Relaxed structures from a DFT study of a Si dangling bond (backed by two Ge and one O) near the interface of HfO2/SiO2 on Si0.75Ge0.25(001) strained to Si

They can include metastable forms and reference structures, such as a clean host or a free molecule. Learned potentials proposed many of the starting structures, and made any amorphous part.

A periodic cell (Ge22H3Hf33O130Si100, charge -1), relaxed in HSE06:
288
Lattice="10.8885 0 0 0 10.8885 0 1.0626 -0.3853 38.1647" pbc="T T T"
O 2.825 2.773 0.106
O 8.314 8.117 0.156
Si 9.469 9.255 0.238
Si 4.035 3.855 0.255
Si 1.997 7.079 0.303
Si 1.617 1.704 0.365
Si 7.159 7.008 0.442
Si 7.491 1.799 0.528
Si 9.12 3.565 0.526
Si 0.244 8.133 1.528
Ge 5.475 8.271 1.52
Ge 2.91 10.856 1.454
Si 5.658 2.762 1.639
Si 3.072 5.524 1.648
Si 8.498 0.039 1.66
Ge 0.065 2.74 1.769
Ge 8.277 5.398 1.752
Si 4.257 1.342 2.92
Si 1.544 9.544 2.947
Ge 6.97 9.581 2.937
Ge 1.55 4.216 2.989
Si 9.797 6.787 2.972
Si 6.901 4.087 3.149
Si 4.361 6.84 3.083
Si 9.759 1.287 3.183
Ge 2.925 2.731 4.34
Si 2.909 8.2 4.348
Ge 8.379 8.164 4.334
Si 5.599 0.035 4.356
Si 8.336 2.708 4.429
Si 0.194 5.505 4.434
Si 5.634 5.483 4.507
Si 0.263 10.833 4.458
Si 6.959 1.358 5.74
Si 1.564 6.859 5.738
Si 1.579 1.368 5.793
Si 4.246 4.106 5.77
Si 9.726 4.093 5.776
Si 7.032 6.83 5.818
Si 4.276 9.546 5.756
Si 9.73 9.52 5.757
Ge 8.345 0.001 7.123
Ge 5.599 2.715 7.129
Ge 2.895 5.483 7.148
Si 2.959 0.043 7.152
Si 0.201 2.729 7.151
Si 8.402 5.473 7.162
Ge 11.058 8.146 7.153
Si 5.647 8.195 7.155
Si 9.726 1.368 8.513
Si 1.533 4.105 8.537
Ge 6.987 4.117 8.526
Si 4.307 6.819 8.532
Ge 1.559 9.568 8.526
Si 4.283 1.369 8.577
Si 9.717 6.798 8.589
Si 6.999 9.535 8.551
Si 5.682 0.027 9.923
Si 11.025 0.001 9.896
Ge 8.348 2.698 9.937
Si 2.938 2.794 9.888
Si 11.088 5.447 9.939
Si 5.62 5.467 9.93
Ge 2.953 8.176 9.943
Si 8.352 8.183 9.93
Si 1.541 1.395 11.116
Si 4.299 4.114 11.344
Si 9.693 4.113 11.272
Si 1.553 6.806 11.317
Si 6.973 6.828 11.27
Si 9.687 9.543 11.339
Si 4.365 9.561 11.278
Si 6.991 1.341 11.387
Ge 2.947 0.107 12.494
Ge 11.046 2.656 12.534
Si 5.648 2.73 12.748
Si 2.971 5.536 12.692
Ge 8.322 5.476 12.676
Ge 5.674 8.186 12.737
Si 11.084 8.178 12.668
Si 8.329 -0.027 12.785
Ge 1.556 4.072 13.872
Si 1.635 9.592 13.863
Si 4.276 1.33 14.063
Si 9.757 1.314 14.056
Si 6.973 4.101 14.143
Si 9.73 6.848 14.065
Si 4.231 6.907 14.181
Ge 7.028 9.517 14.336
Si 2.63 2.499 15.22
Si 10.899 5.205 15.212
Si 0.539 0.175 15.283
Si 8.694 2.965 15.305
Si 3.252 8.769 15.335
Si 5.839 5.754 15.44
Si 5.045 10.414 15.378
Si 8.245 7.828 15.62
O 1.558 1.374 15.725
O 9.796 4.098 15.778
O 7.058 6.747 15.885
H 0.763 5.808 16.332
O 3.05 3.288 16.578
O 8.159 2.203 16.653
O 11.189 10.251 16.698
H 5.279 -0.049 16.789
O 2.476 8.66 16.815
O 5.132 5.389 16.868
O 8.895 8.063 17.122
Si 1.276 9.37 17.664
Si 2.586 3.378 18.118
O 6.469 3.532 18.079
Si 7.861 2.712 18.155
O 1.068 3.982 18.242
O 10.043 5.916 18.181
Si 5.314 4.642 18.275
Si 9.791 7.504 18.358
O 11.22 8.258 18.366
O 9.224 3.473 18.639
O 2.663 1.908 18.758
O 3.824 4.213 18.782
Si 10.501 4.488 18.811
O 1.957 10.268 18.83
O 7.48 1.49 19.12
O 5.939 5.565 19.454
Si 2.053 0.752 19.683
O 9.024 7.754 19.795
O 11.437 1.252 20.059
O 6.657 10.075 20.144
Si 7.525 0.546 20.415
O 10.711 4.708 20.386
O 9.114 0.247 20.632
O 2.914 0.573 21.033
Si 6.375 5.185 20.968
Si 10.382 1.022 21.231
O 7.814 4.528 21.253
Si 9.194 7.983 21.392
Hf 5.992 8.793 21.465
O 5.268 4.164 21.604
O 6.371 6.656 21.67
O 7.054 1.213 21.8
O 3.238 5.761 21.841
O 10.353 8.938 21.794
Hf 9.705 4.456 21.997
O 4.148 8.227 22.041
O 10.027 2.406 22.072
O 9.309 6.567 22.234
O 7.847 8.553 22.207
O 2.848 3.147 22.341
O 1.554 7.707 22.324
Si 3.878 4.372 22.365
O 11.038 0.273 22.51
Si 3.013 7.192 22.542
O 5.411 10.254 22.748
Hf 3.13 1.034 22.943
O 11.271 4.799 23.32
Hf 0.696 9.234 23.307
Hf 7.573 6.632 23.495
O 2.593 9.958 23.454
Hf 6.574 0.846 23.694
O 4.885 1.931 23.743
O 1.581 1.817 23.889
O 3.833 4.604 24.018
O 6.465 5.008 23.994
Hf 10.433 1.54 24.128
O 8.849 4.862 24.115
O 8.402 1.979 24.172
O 3.348 7.215 24.213
O 5.876 7.607 24.215
Hf 1.839 3.827 24.35
Hf 4.441 9.196 24.303
O 11.458 7.825 24.834
Hf 10.419 6.029 24.903
O 10.638 10.607 24.908
O 8.723 7.435 24.953
O 6.22 10.153 25.064
O 3.711 0.323 25.239
Hf 7.491 3.604 25.187
Hf 5.039 5.915 25.162
O 11.003 3.059 25.432
O 1.373 5.481 25.624
O 6.57 1.675 25.694
Hf 4.533 2.179 25.882
O 2.712 3 26.06
O 5.578 4.002 26.096
Hf 2.154 7.311 26.185
O 3.708 8.769 26.2
O 6.696 6.261 26.498
O 3.751 6.021 26.675
O 8.607 9.761 26.693
O 9.786 5.992 26.777
Hf 6.822 -0.252 26.93
O 1.459 0.764 27.026
Hf 8.3 7.573 26.959
O 1.282 9.114 27.046
Hf 10.526 10.419 26.968
O 7.983 3.748 27.078
Hf 3.018 10.461 27.093
O 9.929 1.448 27.215
Hf 0.938 2.701 27.34
O 4.696 0.885 27.516
O 6.502 8.818 27.736
Hf 6.512 4.911 28.073
O 1.948 6.897 28.237
O 9.973 7.928 28.192
O 7.262 1.135 28.35
O 10.386 3.908 28.367
O 2.245 3.778 28.486
Hf 8.874 2.491 28.556
O 4.912 3.672 28.636
Hf 3.38 5.461 28.667
O 8.024 6.17 28.714
Hf 9.957 5.849 28.927
O 5.219 6.39 29.014
O 10.624 10.32 29.04
O 2.774 9.713 29.052
Hf 0.832 8.501 29.155
Hf 5.598 1.874 29.383
O 0.924 1.862 29.52
O 7.303 3.462 29.579
Hf 5.765 8.329 29.572
O 5.411 10.485 29.824
O 3.73 1.503 30.06
O 11.072 6.923 30.276
O 9.275 1.865 30.434
Hf 2.356 2.965 30.376
O 2.895 5.096 30.541
O 7.378 8.201 30.546
Hf 3.616 10.362 30.707
Hf 10.898 0.476 30.758
O 9.548 4.645 30.916
O 4.417 8.481 31.072
O 0.897 9.347 31.056
O 5.854 2.491 31.411
Hf 7.933 3.235 31.581
O 1.945 0.836 31.766
O 1.063 3.677 31.828
Si 10.585 4.486 32.137
Si 7.719 8.391 32.114
O 3.512 3.378 32.224
O 7.07 4.914 32.252
Hf 11.169 7.857 32.333
O 9.882 0.089 32.441
O 2.406 7.206 32.433
O 9.18 7.828 32.354
O 7.477 9.936 32.486
Hf 2.525 5.181 32.638
Si 4.829 2.588 32.685
O 7.813 1.686 32.784
O 11.247 5.802 32.779
O 6.514 7.576 32.927
O 3.204 9.829 32.869
O 4.249 1.101 33.019
Si 8.414 0.233 33.1
O 4.733 5.945 33.113
Si 2.739 0.464 33.164
O 9.767 3.575 33.234
Hf 4.057 7.946 33.167
Si 6.382 5.928 33.271
O 5.424 3.296 34.02
O 11.175 8.706 34.113
O 1.914 0.776 34.471
O 2.437 5.179 34.586
O 8.27 0.053 34.715
O 7.186 5.823 34.677
Si 9.981 3.414 34.907
O 3.403 7.574 34.988
O 11.507 2.866 35.234
O 8.788 2.478 35.409
O 9.625 4.892 35.431
O 9.254 7.443 35.406
O 3.485 2.509 35.484
Si 1.954 1.937 35.62
Si 5.109 2.768 35.556
Si 2.428 6.416 35.629
Si 10.744 8.117 35.551
Si 7.804 1.217 35.736
O 6.2 1.551 35.657
Si 8.482 6.042 35.652
O 11.81 6.95 35.87
O 5.437 3.756 36.804
O 10.809 9.178 36.798
O 1.866 1.244 37.067
O 2.814 5.836 37.09
O 7.873 5.964 37.142
O 8.13 0.778 37.236
H 10.651 3.594 37.354
O 3.95 7.933 37.955
Si 5.188 9.081 37.997

A periodic cell (Ge44H7Hf66O260Si200, charge +1), relaxed in HSE06:
577
Lattice="10.8885 10.8885 0 -10.8885 10.8885 0 1.0626 -0.3853 38.1647" pbc="T T T"
O -8.043 13.636 0.106
O 2.843 13.651 0.101
O -2.571 8.129 0.151
Si -1.42 9.27 0.204
Si -6.838 14.727 0.231
Si 4.047 14.755 0.23
O -2.579 19.029 0.157
Si -1.403 20.156 0.209
Si 1.597 1.731 0.337
Si 1.966 7.012 0.322
Si -6.817 9.388 0.287
Si 1.549 12.704 0.315
Si 2.001 17.95 0.29
Si -3.683 6.98 0.408
Si -3.641 17.839 0.39
Si -1.752 3.558 0.502
Si -3.396 12.679 0.499
Si 7.492 12.681 0.499
Si -1.761 14.452 0.495
Si 3.925 9.273 0.777
Si 0.225 8.124 1.509
Si 0.254 19.027 1.509
Ge -5.299 8.18 1.639
Ge -8.059 10.936 1.556
Si -2.381 10.93 1.644
Si 8.519 10.937 1.642
Ge 2.759 11.072 1.625
Si -5.213 13.651 1.627
Si 5.68 13.674 1.62
Si 3.067 16.398 1.643
Ge -2.585 5.381 1.74
Si 3.055 5.465 1.653
Ge 5.689 8.111 1.74
Ge 0.063 2.743 1.77
Ge 0.047 13.673 1.793
Ge -2.571 16.266 1.759
Si -6.592 12.249 2.947
Ge 1.543 4.189 3.022
Si -1.083 6.772 2.975
Si -9.368 9.52 2.982
Si 1.506 9.48 2.996
Ge -3.874 9.609 2.982
Ge 7.056 9.636 3.028
Si 4.325 12.297 2.985
Ge 1.562 15.114 3.012
Si -1.063 17.677 2.966
Si -3.973 4.097 3.148
Si -6.552 6.804 3.115
Si -3.975 14.969 3.144
Si -1.121 1.287 3.186
Si 4.306 6.751 3.15
Si -1.122 12.169 3.175
Si -2.543 2.712 4.431
Si -7.976 8.198 4.377
Ge -2.485 8.151 4.354
Si 2.916 8.185 4.399
Si -5.277 10.925 4.387
Si 5.614 10.932 4.409
Ge -7.953 13.606 4.369
Si -2.538 13.595 4.433
Ge 2.932 13.641 4.385
Ge -2.461 19.033 4.375
Si -5.239 5.476 4.524
Si 0.194 5.498 4.451
Si -10.628 10.838 4.481
Si 0.262 10.848 4.486
Si -5.228 16.335 4.544
Si 0.199 16.397 4.454
Si -1.161 4.089 5.791
Si 4.254 4.087 5.799
Si -3.847 6.828 5.833
Si 1.559 6.84 5.77
Si 7.045 6.824 5.837
Si -6.605 9.544 5.776
Si -1.143 9.507 5.776
Si 4.286 9.545 5.787
Si -9.301 12.247 5.816
Si -3.911 12.251 5.756
Si 1.595 12.256 5.817
Si 6.982 12.263 5.77
Si -1.155 14.98 5.787
Si 4.265 15.004 5.803
Si 1.569 17.745 5.762
Si -1.134 20.405 5.792
Ge -2.527 10.888 7.137
Ge 8.359 10.887 7.145
Si 0.209 2.728 7.167
Si -2.483 5.468 7.182
Ge 2.907 5.471 7.172
Ge 0.183 8.146 7.184
Si -5.231 8.194 7.172
Si 5.66 8.189 7.178
Si -7.923 10.924 7.177
Si 2.964 10.927 7.182
Ge -5.27 13.598 7.158
Si 0.209 13.619 7.168
Ge 5.614 13.61 7.16
Si -2.479 16.352 7.184
Ge 2.904 16.373 7.173
Ge 0.19 19.034 7.189
Si -1.149 1.366 8.53
Si -6.568 6.819 8.549
Si 4.319 6.812 8.548
Si -1.15 12.254 8.527
Ge -3.89 4.121 8.556
Si 1.54 4.099 8.556
Si -1.167 6.793 8.605
Si -3.878 9.533 8.562
Si 7.01 9.534 8.568
Ge -9.316 9.567 8.559
Ge 1.568 9.566 8.556
Si -6.596 12.252 8.594
Si 4.295 12.257 8.595
Ge -3.891 15.004 8.553
Si 1.543 14.992 8.554
Si -1.163 17.682 8.605
Si 2.947 2.789 9.905
Si -2.529 8.182 9.946
Si 8.361 8.18 9.947
Si -5.195 10.912 9.939
Si 0.144 10.891 9.918
Si 5.691 10.913 9.941
Si 11.034 10.89 9.919
Si 2.945 13.68 9.906
Si 0.207 5.443 9.956
Si -5.261 5.47 9.954
Si 5.628 5.466 9.953
Ge -7.92 8.171 9.965
Ge 2.967 8.169 9.962
Ge -2.527 13.581 9.957
Ge 8.361 13.582 9.958
Si 0.207 16.331 9.957
Si 1.552 1.393 11.133
Si 1.551 12.282 11.132
Si -1.185 4.11 11.289
Si -3.906 6.83 11.285
Si 1.561 6.802 11.331
Si 6.983 6.829 11.285
Si -6.509 9.555 11.292
Si 4.377 9.554 11.291
Si -1.185 14.997 11.288
Si 1.562 17.691 11.332
Si 4.305 4.11 11.36
Si -1.196 9.542 11.354
Si 9.693 9.542 11.354
Si -3.887 12.226 11.402
Si 7.001 12.227 11.403
Si 4.305 15 11.361
Ge 0.171 2.654 12.548
Ge -7.93 10.99 12.506
Ge 2.957 10.99 12.506
Ge 0.17 13.541 12.548
Ge -2.56 5.474 12.69
Si 2.976 5.532 12.708
Si 0.204 8.176 12.681
Ge -2.56 16.361 12.69
Si 2.976 16.421 12.709
Si 0.205 19.064 12.681
Ge -5.2 8.188 12.755
Ge 5.687 8.187 12.754
Si -2.553 10.859 12.804
Si 8.336 10.859 12.804
Si -5.23 13.617 12.764
Si 5.658 13.618 12.764
Ge 1.563 4.072 13.884
Si -9.245 9.589 13.869
Si 1.642 9.589 13.869
Ge 1.562 14.961 13.884
Si -1.152 6.847 14.072
Si -6.604 12.217 14.072
Si -1.121 12.2 14.064
Si 4.283 12.217 14.072
Si 9.768 12.2 14.063
Si -1.152 17.735 14.072
Si -6.653 6.913 14.188
Si 4.234 6.913 14.187
Si -3.909 14.99 14.154
Si 6.98 14.991 14.154
Ge -3.853 9.518 14.353
Ge 7.035 9.517 14.352
Si 2.635 2.497 15.231
Si 0.018 5.207 15.224
Si 2.634 13.385 15.232
Si 0.018 16.095 15.224
Si 0.546 0.17 15.293
Si -2.186 2.963 15.313
Si -7.634 8.77 15.347
Si 3.254 8.769 15.347
Si 0.546 11.058 15.294
Si -2.186 13.852 15.314
Si 5.84 5.754 15.45
Si -5.836 10.419 15.391
Si 5.052 10.418 15.39
Si -5.048 5.755 15.45
Si -2.636 7.824 15.632
Si 8.252 7.823 15.632
O 1.56 1.373 15.726
O 1.56 12.261 15.727
O -1.083 4.097 15.776
O -1.084 14.986 15.777
O -3.823 6.741 15.884
O 7.065 6.741 15.883
H 0.779 5.814 16.334
H 0.781 16.702 16.333
O 3.056 3.292 16.577
O -2.728 13.084 16.648
O 8.16 13.085 16.648
O 3.055 14.181 16.577
O 0.305 10.238 16.695
O 0.305 21.127 16.695
O 2.476 8.647 16.815
H -5.593 10.846 16.798
H 5.294 10.846 16.797
O 2.476 19.536 16.816
O 5.123 5.393 16.865
O 5.124 16.282 16.866
O -1.987 8.066 17.122
O -1.988 18.954 17.122
Si 1.278 9.36 17.672
Si 1.278 20.249 17.672
Si 2.584 3.377 18.12
Si 2.584 14.266 18.12
O -4.423 14.422 18.052
O 6.466 14.422 18.053
O 1.065 3.979 18.23
O -0.846 5.91 18.162
Si -3.033 13.599 18.152
Si 7.856 13.599 18.151
O 1.065 14.867 18.23
O -0.846 16.799 18.161
Si 5.311 4.64 18.273
Si 5.312 15.528 18.273
Si -1.095 7.496 18.362
O 0.334 8.249 18.368
Si -1.096 18.385 18.361
O 0.333 19.138 18.367
O -1.669 3.472 18.628
O -1.669 14.361 18.628
O -8.224 12.791 18.744
O 2.665 12.791 18.744
O 3.822 4.214 18.781
Si -0.39 4.485 18.804
O -8.926 10.264 18.823
O 1.964 10.264 18.823
O 3.822 15.102 18.781
Si -0.39 15.374 18.804
O -3.422 12.379 19.11
O 7.467 12.378 19.108
O -4.946 5.562 19.445
O 5.942 5.562 19.445
Si -8.835 11.64 19.677
Si 2.054 11.639 19.676
O -1.87 7.742 19.79
O -1.87 18.631 19.79
O 0.549 1.252 20.043
O 0.548 12.139 20.041
O -4.233 10.071 20.127
O 6.656 10.071 20.126
O -0.18 4.712 20.376
Si -3.367 11.43 20.403
Si 7.523 11.43 20.402
O -0.181 15.601 20.375
O -1.775 11.136 20.608
O 9.114 11.136 20.608
Si -4.518 5.182 20.962
O -7.973 11.461 21.023
O 2.915 11.461 21.023
Si -4.518 16.07 20.962
Si -0.51 1.021 21.213
O -3.078 4.528 21.245
Si -0.51 11.909 21.212
O -3.078 15.416 21.245
Si -1.7 7.98 21.387
Hf 5.987 8.792 21.45
Si -1.699 18.869 21.387
Hf -4.901 8.792 21.451
O -5.625 15.048 21.592
O 5.264 15.048 21.592
O -4.526 6.654 21.661
O 6.363 6.654 21.661
O 3.235 5.759 21.829
O -0.542 8.941 21.777
O -3.833 12.096 21.788
O 7.056 12.096 21.787
O 3.235 16.648 21.83
O -0.542 19.829 21.779
Hf -1.189 4.455 21.986
O -6.744 8.226 22.044
O 4.145 8.226 22.045
Hf -1.189 15.343 21.986
O -0.866 2.405 22.055
O -0.866 13.293 22.054
O -1.582 6.567 22.23
O -3.049 8.551 22.197
O 7.839 8.551 22.196
O -1.582 17.455 22.23
O 2.84 3.146 22.328
O 1.549 7.706 22.309
O 2.84 14.035 22.328
O 1.548 18.595 22.311
Si 3.873 4.368 22.352
Si 3.874 15.257 22.353
O 0.148 0.274 22.493
Si 3.007 7.188 22.532
O 0.148 11.163 22.492
Si 3.007 18.077 22.532
O -5.481 10.253 22.733
O 5.407 10.253 22.731
Hf -7.765 11.923 22.932
Hf 3.123 11.923 22.932
O 0.376 4.801 23.308
Hf 0.691 9.234 23.289
O 0.376 15.69 23.307
Hf 0.691 20.123 23.291
O -8.301 9.958 23.443
O 2.587 9.958 23.442
Hf -3.324 6.629 23.483
Hf -3.325 17.517 23.483
Hf -4.321 11.733 23.678
Hf 6.568 11.734 23.677
O -6.01 12.82 23.73
O 4.879 12.821 23.729
O 1.574 1.819 23.88
O 1.574 12.708 23.879
O 3.829 4.597 24.007
O -4.431 5.004 23.987
O 3.829 15.486 24.008
O -4.431 15.892 23.986
Hf -0.462 1.541 24.107
O -2.046 4.86 24.105
Hf -0.463 12.43 24.106
O -2.047 15.749 24.104
O 3.337 7.207 24.204
O -5.02 7.602 24.208
O 5.869 7.602 24.207
O -2.494 12.869 24.159
O 8.395 12.869 24.159
O 3.338 18.096 24.205
Hf 1.832 3.829 24.334
Hf -6.453 9.19 24.283
Hf 4.436 9.189 24.281
Hf 1.832 14.717 24.332
O 0.562 7.826 24.819
O 0.562 18.715 24.82
Hf -0.476 6.03 24.885
O -2.173 7.434 24.94
O -0.258 10.61 24.892
O 10.632 10.611 24.893
Hf -0.475 16.919 24.884
O -2.173 18.324 24.939
O 6.209 10.152 25.048
Hf 5.029 5.913 25.149
O -4.679 10.151 25.05
Hf 5.029 16.802 25.149
O -7.188 11.218 25.229
O 3.701 11.219 25.226
Hf -3.401 14.492 25.173
Hf 7.488 14.492 25.174
O 0.104 3.062 25.417
O 0.104 13.95 25.415
O 1.363 5.481 25.614
O 1.363 16.37 25.613
O -4.326 12.562 25.683
O 6.562 12.562 25.682
Hf -6.364 13.073 25.863
Hf 4.525 13.075 25.861
O 2.701 13.893 26.049
O 2.702 3.005 26.051
O -5.315 14.893 26.094
O 5.573 14.892 26.094
Hf 2.144 7.313 26.167
O -7.191 8.77 26.183
O 3.697 8.771 26.181
Hf 2.144 18.201 26.167
O -4.202 6.264 26.49
O 6.686 6.264 26.488
O 3.742 6.022 26.669
O -2.288 9.761 26.677
O 8.6 9.762 26.676
O 3.742 16.91 26.668
O -1.113 5.991 26.763
O -1.114 16.88 26.761
Hf -2.598 7.575 26.938
Hf 8.291 7.575 26.936
Hf -0.37 10.424 26.943
Hf 10.519 10.424 26.945
Hf -4.07 10.638 26.909
Hf 6.819 10.64 26.906
O 1.448 0.769 27.021
O 1.27 9.116 27.03
O 1.447 11.658 27.017
O 1.271 20.005 27.032
O -2.914 3.747 27.07
Hf -7.877 10.466 27.068
Hf 3.01 10.468 27.063
O -2.914 14.636 27.07
O -0.967 1.451 27.202
O -0.969 12.34 27.2
Hf 0.927 2.707 27.314
Hf 0.926 13.596 27.312
O -6.208 11.786 27.508
O 4.68 11.786 27.505
O -4.391 8.818 27.721
O 6.497 8.819 27.716
Hf -4.389 4.913 28.054
Hf -4.389 15.802 28.053
O 1.927 6.893 28.225
O -0.923 7.926 28.179
O 1.927 17.781 28.225
O -0.923 18.816 28.177
O -3.638 12.021 28.339
O 7.25 12.022 28.337
O -0.513 3.907 28.362
O -0.513 14.796 28.358
O 2.23 3.778 28.481
Hf -2.027 13.381 28.534
Hf 8.862 13.38 28.536
O 2.231 14.666 28.478
Hf 3.367 5.462 28.648
O -5.992 14.565 28.631
O 4.897 14.565 28.631
Hf 3.367 16.351 28.648
O -2.873 6.165 28.705
O -2.873 17.056 28.703
Hf -0.941 5.852 28.899
Hf -0.941 16.741 28.898
O -5.683 6.392 29.005
O 5.206 6.393 29.005
O -8.126 9.707 29.032
O 2.761 9.708 29.027
O -0.277 10.321 29.026
O 10.612 10.321 29.028
Hf 0.821 8.504 29.13
Hf 0.822 19.393 29.131
Hf -5.304 12.764 29.355
Hf 5.585 12.765 29.353
O 0.91 1.861 29.525
Hf -5.127 8.328 29.548
Hf 5.764 8.328 29.542
O 0.911 12.749 29.52
O -3.603 14.344 29.566
O 7.286 14.345 29.568
O -5.495 10.475 29.806
O 5.393 10.474 29.801
O -7.166 12.389 30.061
O 3.723 12.389 30.058
O 0.164 6.931 30.273
O 0.163 17.821 30.272
Hf 2.347 2.961 30.36
O -1.634 12.75 30.426
O 9.252 12.747 30.428
Hf 2.347 13.85 30.357
O 2.883 5.1 30.536
O -3.516 8.209 30.535
O 7.375 8.216 30.53
O 2.882 15.987 30.535
Hf -7.289 10.357 30.678
Hf 3.598 10.359 30.671
Hf -0.007 11.366 30.735
Hf 10.881 11.365 30.739
O -1.355 4.632 30.923
O -1.356 15.526 30.91
O 0.896 9.35 31.04
O 0.895 20.238 31.042
O -6.481 8.473 31.058
O 4.407 8.474 31.051
O -5.04 13.372 31.405
O 5.848 13.37 31.403
Hf -2.969 14.115 31.551
Hf 7.919 14.117 31.552
O 1.939 0.835 31.763
O 1.059 3.676 31.827
O 1.94 11.726 31.757
O 1.056 14.565 31.822
Si -0.311 4.481 32.133
Si -3.181 8.402 32.099
Si 7.708 8.406 32.094
Si -0.313 15.374 32.12
O 3.505 3.381 32.222
O -3.82 4.911 32.246
O 3.504 14.268 32.221
O -3.818 15.801 32.243
Hf 0.264 7.853 32.291
Hf 0.265 18.743 32.291
O 2.392 7.206 32.42
O -1.723 7.843 32.364
O -1.013 10.976 32.436
O 9.873 10.977 32.44
O 2.391 18.093 32.419
O -1.725 18.73 32.362
O -3.429 9.946 32.483
O 7.457 9.947 32.483
Hf 2.509 5.178 32.608
Hf 2.508 16.067 32.609
Si -6.065 13.478 32.67
Si 4.824 13.479 32.668
O 0.347 5.8 32.776
O -3.077 12.588 32.8
O 7.81 12.591 32.804
O 0.344 16.689 32.772
O -4.385 7.582 32.916
O 6.501 7.584 32.907
O -7.676 9.831 32.861
O 3.212 9.834 32.855
O -6.645 12.003 33.048
O 4.245 12.004 33.05
O 4.728 5.946 33.098
Hf -6.837 7.944 33.116
Hf 4.056 7.947 33.1
Si -2.481 11.128 33.083
Si 8.405 11.129 33.085
Si -8.15 11.352 33.148
Si 2.74 11.354 33.141
O 4.73 16.833 33.106
O -1.112 3.57 33.247
Si -4.511 5.933 33.249
Si 6.374 5.935 33.24
O -1.123 14.464 33.231
O -5.467 14.19 34.012
O 5.424 14.19 34.009
O 0.304 8.694 34.095
O 0.297 19.588 34.094
O 1.917 0.771 34.467
O 1.915 11.666 34.459
O 2.446 5.206 34.577
O 2.433 16.076 34.575
O -3.698 5.835 34.663
O -2.623 10.943 34.708
O 8.256 10.94 34.711
O -3.709 16.731 34.659
Si -0.904 3.414 34.9
Si -0.914 14.31 34.883
O 3.434 7.624 34.979
O 3.414 18.487 34.978
O 0.614 13.771 35.229
O 0.621 2.869 35.252
O -1.261 4.886 35.449
O -1.615 7.44 35.419
O -2.091 13.375 35.435
O 8.801 13.367 35.445
O -1.268 15.783 35.434
O -1.629 18.34 35.416
O 3.483 2.518 35.505
Si -0.124 8.119 35.526
O 3.481 13.411 35.5
Si -5.782 13.662 35.533
Si 5.107 13.668 35.53
Si -0.129 19.009 35.523
Si 1.953 1.936 35.597
Si -2.401 6.042 35.624
Si 2.458 6.46 35.584
Si 1.947 12.844 35.572
Si -2.406 16.937 35.608
Si 2.44 17.326 35.592
Si -3.084 12.114 35.714
Si 7.801 12.113 35.718
O -4.693 12.442 35.667
O 6.189 12.442 35.67
O 0.957 6.98 35.907
O 0.935 17.854 35.891
O -0.077 9.194 36.78
O -5.449 14.647 36.797
O 5.436 14.653 36.792
O -0.078 20.077 36.782
O 1.843 12.154 37.04
O 1.866 1.234 37.055
O 2.894 5.896 37.055
O -3.024 5.976 37.123
O 2.843 16.751 37.066
O -3.026 16.866 37.114
H -5.103 9.581 37.248
O 8.091 11.643 37.231
O -2.778 11.652 37.224
H -0.193 3.615 37.352
H -0.188 14.515 37.352
O -6.869 7.909 37.981
O 4.025 7.917 38.12
